Trigonal Cs3Rb2AuBi2 from first principles

The starting structure is a guess, made by putting other elements into another crystal's structure, and relaxing or resizing it with learned potentials.

The geometry is from HSE06 (VASP, 450 eV cutoff) under symmetry constraints. Values from r2SCAN (VASP) and the machine-learned potential PET-OMAD-S follow a separate relaxation.

Computing times, on virtual CPUs of a shared Intel Xeon server
Method | k-points | One run
HSE06 (VASP) | 2×2×2 | not given
r2SCAN (VASP) | 5×5×5 | not given
r2SCAN+D3(BJ) (GPAW) | 5×5×5 | 17 min on 8 CPUs
DD-PBE0 (VASP) | 3×3×3 | not given
PET-OMAD-S | n/a | under 1 s on 1 CPU
One run is the wall time to compute the 8-atom cell from scratch, at fixed geometry with those k-points, plus any analysis of its bands, orbitals and charges, which differs between methods. One run of DD-PBE0 (VASP) leaves out the run for its permittivity. Semilocal runs correct the energies, forces and stresses of HSE06 (VASP) for a coarse k-mesh, and a single run's time leaves them out.

Spin-orbit coupling is left out of the properties listed below, though the crystal holds Bi. The HSE06 k-mesh is coarse, which can put its gap about 0.1 eV off.

The crystal is trigonal (R-3m). Its primitive cell in POSCAR format:
Cs3Rb2AuBi2
1.0
3.2367 5.6061 0
-3.2367 5.6061 0
0 -3.7374 10.1795
Rb Cs Au Bi
2 3 1 2
Direct
0.2837 0.2837 0.8511
0.7163 0.7163 0.1489
0 0 0
0.1369 0.1369 0.4108
0.8631 0.8631 0.5892
0.5 0.5 0.5
0.4097 0.4097 0.2291
0.5903 0.5903 0.7709

Property | Method and value
Band gap (eV) | HSE06 gives 0.93, r2SCAN gives 0.87
Formation energy (eV/atom) | HSE06 gives −0.463, r2SCAN gives −0.554, PET-OMAD-S gives −0.422
Volume per atom (Å³) | HSE06 gives 46.18, r2SCAN gives 45.48, PET-OMAD-S gives 43.17
Bulk modulus (GPa) | HSE06 gives 13, r2SCAN gives 14, PET-OMAD-S gives 13
Harmonic-mean electron mass (m_e) | r2SCAN gives 0.177
Shear modulus (GPa) | HSE06 gives 6, r2SCAN gives 6, PET-OMAD-S gives 6

In HSE06 the gap is indirect; the valence edge is mainly Bi p. BEEF-vdW typically makes a semiconductor's gap 0.9 eV too narrow. BEEF-vdW in the program VASP disagrees on the band gap, giving 0.32 eV. AM05 in the program Quantum ESPRESSO disagrees on the band gap, giving 0.38 eV.

At 0 K, PBEsol in the program VASP finds no imaginary vibration at the zone centre.